Relaxed point defects in BeCMg (P4/nmm)

Each is one defect in a periodic cell, named by the atoms that it adds and removes. Nearby atoms may have rearranged, and its site needn't be the most stable one. Unless it was free, the lattice is the bulk crystal's, which may come from another functional.

One interstitial H atom (Be32C32HMg32, charge -1), loosely relaxed in r2SCAN+rVV10:
97
Lattice="6.3918 6.3918 -5.3041 6.3918 -6.3918 -5.3041 -6.3918 6.3918 -5.3041" pbc="T T T"
Mg 5.619 5.629 -14.104
Mg 4.019 4.019 -12.472
Mg 4.016 7.192 -12.451
Mg 7.226 4.023 -12.442
C 2.397 2.418 -11.761
C 5.627 2.42 -11.75
C 8.789 2.396 -11.703
C 2.396 5.601 -11.713
C 5.606 5.601 -11.692
C 2.397 8.782 -11.712
Be 2.4 0.8 -10.71
Be 5.609 0.8 -10.682
Be 11.97 0.799 -10.683
Be 0.785 2.391 -10.676
Be 4.007 2.391 -10.674
Be 0.786 11.993 -10.674
Be 8.79 0.799 -10.618
Be 7.191 2.398 -10.619
Be 2.397 3.982 -10.642
Be 5.603 3.985 -10.618
Be 8.79 3.979 -10.559
Be 0.8 5.595 -10.62
Be 3.992 5.594 -10.62
Be 7.196 5.581 -10.567
Be 2.398 7.191 -10.619
Be 0.801 8.789 -10.619
Be 3.992 8.789 -10.619
C 0.737 0.8 -9.709
C 4.058 0.801 -9.714
C 0.807 3.979 -9.55
C 7.192 0.799 -9.535
C 10.386 0.799 -9.537
C 3.984 3.979 -9.548
C 7.168 3.964 -9.491
C 0.808 7.192 -9.527
C 3.987 7.191 -9.527
C 0.809 10.404 -9.55
Mg 5.566 -0.764 -8.8
Mg 8.79 -0.777 -8.768
Mg 2.399 -0.715 -8.827
Mg 2.397 2.314 -8.827
Mg -0.771 2.36 -8.799
Mg 5.566 2.364 -8.798
Mg 8.79 2.376 -8.768
Mg -0.774 5.57 -8.769
Mg 2.396 5.569 -8.791
Mg 5.565 5.569 -8.769
Mg -0.773 8.813 -8.768
Mg 2.398 8.812 -8.79
H 2.402 0.797 -7.967
Mg 7.166 -2.372 -7.169
Mg -2.374 3.972 -7.168
Mg 7.168 3.972 -7.168
Mg -2.376 7.194 -7.179
Mg 0.824 7.192 -7.168
Mg 3.973 7.191 -7.168
Mg 3.961 -2.368 -7.138
Mg 0.884 0.799 -7.11
Mg 3.915 0.799 -7.105
Mg 7.172 0.802 -7.145
Mg 0.834 3.967 -7.139
Mg 3.961 3.968 -7.138
C -3.994 5.576 -6.456
C 5.559 -3.972 -6.446
C 5.578 -0.787 -6.388
C -0.786 2.389 -6.387
C 5.578 2.387 -6.387
C -0.765 5.572 -6.447
C 2.397 5.595 -6.399
C 5.559 5.572 -6.446
C 2.396 -0.861 -6.224
C 2.397 2.458 -6.226
Be -2.384 5.603 -5.37
Be 3.994 -3.994 -5.316
Be 5.584 -2.406 -5.317
Be 3.987 -0.811 -5.261
Be -0.785 0.799 -5.299
Be 5.581 0.799 -5.295
Be 0.804 2.409 -5.265
Be 3.987 2.41 -5.262
Be -3.994 4.009 -5.337
Be -0.789 4.006 -5.315
Be 2.398 4.011 -5.258
Be 5.584 4.005 -5.316
Be 0.799 5.594 -5.316
Be 3.994 5.594 -5.316
Be 2.396 0.798 -5.224
C 4.019 -2.43 -4.187
C 0.777 0.799 -4.175
C 4.013 0.799 -4.175
C -2.407 4.013 -4.244
C 0.777 4.027 -4.188
C 4.017 4.028 -4.188
Mg 2.396 -0.823 -3.452
Mg -0.825 2.421 -3.465
Mg 2.395 2.42 -3.453
Mg 0.778 0.8 -1.874

One interstitial H atom (Be72C72HMg72, charge +1), relaxed in r2SCAN+rVV10:
217
Lattice="-9.5877 -9.5877 0 9.5877 -9.5877 0 0 -9.5877 10.6083" pbc="T T T"
Be -2.396 -13.584 0.001
Be 0.8 -13.583 0
Be 3.999 -13.578 0
Be -3.992 -11.988 -0.001
Be -0.799 -11.985 0.001
Be -2.399 -10.387 0.002
Be 0.797 -10.387 0.001
Be 3.992 -10.387 0.001
Be 5.588 -8.789 0
Be -2.399 -7.19 0.002
Be 0.797 -7.19 0.001
Be 3.992 -7.191 0.001
Be -3.992 -5.589 -0.001
Be -0.799 -5.592 0.001
Be -2.396 -3.993 0.001
Be 0.8 -3.995 0
Be 3.999 -3.999 0
C 0.768 -18.376 0.986
C -2.397 -15.181 1.093
C 0.808 -15.195 1.1
C 4.003 -15.17 1.088
C -5.584 -11.995 1.087
C -2.397 -11.986 1.091
C 0.799 -11.99 1.092
C 3.996 -11.984 1.091
C 7.19 -11.984 1.093
C -5.638 -8.789 1.097
C -2.411 -8.789 1.094
C 0.794 -8.789 1.093
C 3.993 -8.789 1.091
C 7.187 -8.789 1.095
C -2.397 -5.591 1.091
C 0.799 -5.588 1.092
C 3.996 -5.594 1.091
C 0.808 -2.382 1.1
Mg -4.003 -16.778 1.844
Mg -0.834 -16.75 1.838
Mg 2.479 -16.657 1.849
Mg -7.189 -13.593 1.843
Mg -3.99 -13.588 1.838
Mg -0.801 -13.578 1.843
Mg 2.399 -13.572 1.842
Mg 5.598 -13.577 1.838
Mg -7.109 -10.508 1.848
Mg -3.993 -10.39 1.842
Mg -0.8 -10.387 1.842
Mg 2.395 -10.386 1.841
Mg 5.585 -10.387 1.844
Mg 8.753 -10.415 1.838
Mg -3.993 -7.187 1.842
Mg -0.8 -7.19 1.842
Mg 2.395 -7.192 1.841
Mg -0.801 -4 1.843
H 1.429 -18.376 1.87
Mg -2.401 -18.376 3.468
Mg -5.594 -15.184 3.466
Mg -2.406 -15.172 3.47
Mg 0.794 -15.181 3.47
Mg 4.023 -15.15 3.486
Mg -8.795 -11.984 3.47
Mg -5.565 -12.015 3.486
Mg -2.395 -11.984 3.463
Mg 0.799 -11.983 3.464
Mg 3.994 -11.981 3.466
Mg 7.181 -11.992 3.47
Mg -5.616 -8.789 3.457
Mg -2.4 -8.789 3.461
Mg 0.797 -8.789 3.463
Mg 3.992 -8.788 3.465
Mg -2.395 -5.594 3.463
Mg 0.799 -5.595 3.464
Mg 0.753 -18.377 3.625
C -0.802 -19.972 4.213
C 2.389 -19.974 4.205
C -3.995 -16.778 4.213
C -0.802 -16.781 4.213
C 2.389 -16.778 4.205
C 5.589 -16.777 4.209
C -7.189 -13.584 4.213
C -3.993 -13.584 4.214
C -0.799 -13.584 4.211
C 2.398 -13.581 4.213
C 5.595 -13.581 4.214
C 8.789 -13.581 4.211
C -3.998 -10.388 4.209
C -0.801 -10.387 4.211
C 2.396 -10.386 4.212
C 5.593 -10.387 4.213
C -0.801 -7.19 4.211
C 2.396 -7.191 4.212
Be -0.802 -21.577 5.306
Be -2.403 -19.977 5.305
Be 0.795 -19.998 5.334
Be -3.998 -18.376 5.304
Be -0.831 -18.376 5.344
Be 2.41 -18.376 5.323
Be -5.594 -16.779 5.305
Be -2.403 -16.776 5.305
Be 0.795 -16.755 5.334
Be 3.994 -16.778 5.3
Be -7.192 -15.182 5.303
Be -3.997 -15.179 5.305
Be -0.802 -15.176 5.306
Be 2.397 -15.175 5.301
Be 5.598 -15.18 5.309
Be -8.79 -13.585 5.305
Be -5.593 -13.59 5.314
Be -2.397 -13.581 5.306
Be 0.797 -13.58 5.306
Be 3.994 -13.575 5.314
Be 7.191 -13.584 5.306
Be -7.191 -11.989 5.301
Be -3.99 -11.985 5.309
Be -0.799 -11.984 5.302
Be 2.396 -11.983 5.302
Be 5.591 -11.986 5.305
Be -5.593 -10.387 5.3
Be -2.399 -10.385 5.303
Be 0.797 -10.386 5.304
Be 3.993 -10.386 5.305
Be -4.001 -8.789 5.296
Be -0.801 -8.789 5.299
Be 2.395 -8.789 5.303
Be -2.399 -7.192 5.303
Be 0.797 -7.192 5.304
Be -0.799 -5.594 5.302
C -2.397 -21.573 6.398
C 0.797 -21.573 6.401
C -5.592 -18.376 6.396
C -2.401 -18.376 6.404
C 0.794 -18.376 6.395
C 3.989 -18.376 6.396
C -8.791 -15.179 6.398
C -5.592 -15.179 6.397
C -2.397 -15.18 6.398
C 0.797 -15.18 6.401
C 3.992 -15.182 6.394
C 7.189 -15.181 6.399
C -5.595 -11.983 6.394
C -2.398 -11.984 6.399
C 0.796 -11.986 6.398
C 3.996 -11.986 6.398
C -2.403 -8.789 6.396
C 0.794 -8.789 6.397
Mg -0.801 -23.171 7.144
Mg 2.396 -23.169 7.143
Mg -3.992 -19.979 7.141
Mg 5.587 -19.976 7.14
Mg -7.192 -16.778 7.141
Mg -3.992 -16.773 7.141
Mg 5.587 -16.776 7.14
Mg 8.785 -16.78 7.139
Mg -3.993 -13.582 7.144
Mg -0.801 -13.581 7.144
Mg 2.396 -13.583 7.143
Mg 5.595 -13.584 7.145
Mg -0.802 -10.384 7.138
Mg 2.395 -10.387 7.141
Mg -0.808 -19.985 7.159
Mg 2.402 -19.98 7.154
Mg -0.808 -16.768 7.159
Mg 2.403 -16.772 7.154
Mg -5.57 -18.376 8.737
Mg 7.165 -18.377 8.75
Mg 0.798 -24.759 8.752
Mg -2.397 -21.575 8.772
Mg 0.799 -21.573 8.77
Mg 3.996 -21.573 8.767
Mg -2.398 -18.377 8.77
Mg 0.798 -18.376 8.767
Mg 3.992 -18.376 8.769
Mg -5.586 -15.174 8.755
Mg -2.397 -15.178 8.772
Mg 0.8 -15.18 8.77
Mg 3.996 -15.181 8.768
Mg 7.188 -15.179 8.765
Mg -2.4 -11.986 8.765
Mg 0.797 -11.994 8.752
Mg 4.002 -11.991 8.755
Mg 0.79 -8.789 8.755
C -0.793 -26.379 9.533
C -3.992 -23.172 9.513
C -0.796 -23.178 9.517
C 2.398 -23.171 9.514
C -7.185 -19.978 9.5
C -3.997 -19.973 9.517
C -0.801 -19.976 9.517
C 2.397 -19.976 9.516
C 5.595 -19.974 9.513
C -7.185 -16.775 9.5
C -3.997 -16.78 9.517
C -0.801 -16.777 9.517
C 2.397 -16.777 9.516
C 5.595 -16.778 9.513
C -3.992 -13.582 9.513
C -0.796 -13.575 9.517
C 2.398 -13.582 9.514
C -0.793 -10.374 9.533
Be -7.152 -18.376 10.545
Be 0.815 -26.338 10.595
Be -0.798 -24.767 10.604
Be 2.405 -24.751 10.583
Be 2.398 -21.571 10.607
Be 5.592 -21.571 10.606
Be -5.589 -19.978 10.588
Be 7.178 -19.978 10.605
Be -3.999 -18.376 10.604
Be -0.802 -18.376 10.607
Be 2.395 -18.376 10.607
Be 8.718 -18.376 10.588
Be -5.589 -16.775 10.588
Be 7.179 -16.775 10.606
Be 2.398 -15.182 10.607
Be 5.592 -15.181 10.606
Be -0.799 -11.986 10.604
Be 2.405 -12.001 10.583
Be 0.815 -10.414 10.595

One interstitial H atom (Be72C72HMg72, atomic moments summing to 0.4 μB), relaxed in r2SCAN+rVV10:
217
Lattice="-9.5877 -9.5877 0 9.5877 -9.5877 0 0 -9.5877 10.6083" pbc="T T T"
Be -3.989 -15.18 0.005
Be -5.593 -13.578 0.007
Be -2.396 -13.586 0.007
Be 3.995 -13.587 0.007
Be -3.998 -11.983 0.005
Be -0.799 -11.989 0.009
Be 2.4 -11.989 0.009
Be 5.598 -11.984 0.005
Be -2.401 -10.388 0.011
Be 0.8 -10.39 0.007
Be 4 -10.388 0.01
Be -0.801 -8.789 0.005
Be 2.401 -8.788 0.005
Be -2.401 -7.189 0.011
Be 0.8 -7.187 0.007
Be 4 -7.189 0.01
Be -3.998 -5.594 0.005
Be -0.799 -5.588 0.009
Be 2.4 -5.588 0.009
Be -2.395 -3.991 0.007
C 0.795 -18.376 0.633
C -2.39 -15.186 1.09
C 0.799 -15.231 1.087
C 3.989 -15.187 1.09
C -5.599 -11.977 1.09
C -2.401 -11.988 1.099
C 0.799 -12 1.102
C 3.999 -11.988 1.099
C 7.198 -11.978 1.09
C -5.644 -8.788 1.086
C -2.413 -8.789 1.102
C 0.799 -8.788 1.099
C 4.01 -8.788 1.102
C 7.241 -8.788 1.087
C -2.401 -5.589 1.099
C 0.799 -5.577 1.102
C 3.999 -5.589 1.099
C 0.8 -2.346 1.087
Mg -0.781 -19.958 1.826
H 0.811 -18.376 1.799
Mg -3.976 -16.78 1.844
Mg -0.781 -16.793 1.826
Mg 2.381 -16.796 1.828
Mg -7.193 -13.564 1.844
Mg -3.994 -13.582 1.845
Mg -0.796 -13.601 1.844
Mg 2.395 -13.601 1.844
Mg 5.594 -13.582 1.845
Mg -7.207 -10.368 1.828
Mg -4.013 -10.383 1.844
Mg -0.802 -10.39 1.847
Mg 2.402 -10.39 1.847
Mg 5.611 -10.384 1.844
Mg -4.013 -7.194 1.844
Mg -0.802 -7.187 1.847
Mg 2.401 -7.187 1.847
Mg -0.795 -3.976 1.844
Mg -2.361 -18.376 3.48
Mg -5.589 -15.176 3.46
Mg -2.388 -15.188 3.468
Mg 0.802 -15.217 3.481
Mg 3.988 -15.189 3.468
Mg -5.6 -11.976 3.468
Mg -2.399 -11.988 3.46
Mg 0.8 -11.995 3.461
Mg 4 -11.989 3.46
Mg 7.2 -11.976 3.468
Mg -8.786 -11.947 3.481
Mg -5.629 -8.788 3.481
Mg -2.406 -8.789 3.461
Mg 0.8 -8.789 3.461
Mg 4.007 -8.788 3.461
Mg -2.399 -5.59 3.46
Mg 0.801 -5.582 3.461
Mg 0.805 -18.376 3.743
C -3.983 -16.778 4.213
C 5.584 -16.778 4.214
C -7.189 -13.572 4.213
C -3.993 -13.583 4.207
C -0.797 -13.593 4.213
C 2.399 -13.593 4.213
C 5.594 -13.582 4.207
C 8.79 -13.572 4.213
C -4.004 -10.387 4.214
C -0.801 -10.39 4.204
C 2.402 -10.39 4.204
C 5.605 -10.387 4.213
C -0.801 -7.187 4.204
C 2.402 -7.187 4.204
C -0.805 -19.981 4.275
C 2.408 -19.984 4.282
C -0.805 -16.771 4.275
C 2.408 -16.769 4.282
Be 0.8 -23.167 5.306
Be -0.806 -21.573 5.319
Be 2.408 -21.573 5.322
Be -2.398 -19.982 5.322
Be 3.997 -19.984 5.324
Be -3.991 -18.376 5.304
Be 5.591 -18.376 5.305
Be -5.587 -16.777 5.297
Be -2.398 -16.77 5.322
Be 3.997 -16.769 5.324
Be -7.188 -15.175 5.295
Be -3.995 -15.176 5.301
Be -0.806 -15.179 5.32
Be 2.408 -15.179 5.322
Be 5.595 -15.176 5.302
Be -5.588 -13.584 5.304
Be -2.401 -13.582 5.303
Be 0.8 -13.586 5.306
Be 4 -13.582 5.304
Be 7.187 -13.583 5.303
Be -3.993 -11.989 5.302
Be -0.799 -11.991 5.295
Be 2.399 -11.99 5.295
Be 5.593 -11.989 5.301
Be -2.402 -10.388 5.297
Be 0.8 -10.389 5.297
Be 4.001 -10.388 5.297
Be -0.8 -8.789 5.296
Be 2.4 -8.789 5.295
Be -2.402 -7.189 5.297
Be 0.799 -7.189 5.298
Be -0.799 -5.587 5.295
Be 0.801 -20.014 5.386
Be -0.837 -18.376 5.381
Be 2.44 -18.376 5.386
Be 0.801 -16.739 5.385
C -2.404 -21.579 6.415
C 0.799 -21.583 6.429
C -5.587 -18.376 6.383
C -2.407 -18.376 6.428
C 0.799 -18.376 6.435
C 4.007 -18.376 6.43
C -8.788 -15.175 6.384
C -5.589 -15.177 6.385
C -2.404 -15.173 6.415
C 0.799 -15.17 6.429
C 4.004 -15.171 6.417
C 7.188 -15.176 6.385
C -5.584 -11.994 6.417
C -2.4 -11.988 6.385
C 0.799 -11.99 6.384
C 3.999 -11.988 6.385
C -2.402 -8.788 6.384
C 0.799 -8.789 6.38
Mg -0.805 -23.166 7.142
Mg 2.404 -23.166 7.143
Mg -3.991 -19.981 7.142
Mg 5.59 -19.982 7.143
Mg -7.178 -16.767 7.128
Mg -3.991 -16.771 7.143
Mg 5.59 -16.771 7.143
Mg 8.776 -16.765 7.128
Mg -3.994 -13.583 7.145
Mg -0.805 -13.586 7.142
Mg 2.404 -13.586 7.143
Mg 5.593 -13.582 7.144
Mg -0.811 -10.4 7.128
Mg 2.409 -10.398 7.128
Mg -0.812 -19.988 7.178
Mg 2.412 -19.989 7.179
Mg -0.812 -16.765 7.178
Mg 2.412 -16.764 7.179
Mg 0.8 -24.746 8.726
Mg -5.57 -18.376 8.726
Mg 7.17 -18.376 8.725
Mg 0.8 -12.006 8.726
Mg 0.798 -8.788 8.704
Mg -2.403 -21.579 8.782
Mg 0.8 -21.581 8.779
Mg 4.004 -21.581 8.782
Mg -2.405 -18.376 8.778
Mg 0.8 -18.376 8.777
Mg 4.005 -18.376 8.778
Mg -5.589 -15.178 8.756
Mg -2.403 -15.174 8.782
Mg 0.8 -15.171 8.778
Mg 4.004 -15.172 8.781
Mg 7.189 -15.177 8.755
Mg -2.398 -11.988 8.755
Mg 3.999 -11.987 8.755
C -0.829 -26.335 9.434
C -7.158 -20.005 9.435
C -7.158 -16.747 9.435
C -0.829 -10.418 9.434
C -3.993 -23.17 9.52
C -0.794 -23.168 9.524
C 2.396 -23.169 9.524
C -3.993 -19.972 9.523
C -0.799 -19.976 9.53
C 2.4 -19.976 9.529
C 5.593 -19.972 9.524
C -3.993 -16.781 9.523
C -0.799 -16.777 9.53
C 2.4 -16.776 9.529
C 5.593 -16.781 9.524
C -3.993 -13.583 9.52
C -0.794 -13.584 9.524
C 2.396 -13.583 9.524
Be 0.799 -26.349 10.484
Be -7.175 -18.376 10.481
Be 8.771 -18.376 10.483
Be 0.799 -10.403 10.484
Be -0.802 -24.775 10.587
Be 2.402 -24.776 10.587
Be 0.8 -23.18 10.606
Be -5.601 -19.978 10.589
Be 7.198 -19.979 10.588
Be -4.004 -18.376 10.603
Be 5.605 -18.376 10.604
Be -5.601 -16.774 10.589
Be 7.198 -16.774 10.588
Be 0.8 -13.572 10.605
Be -0.802 -11.977 10.587
Be 2.402 -11.976 10.587
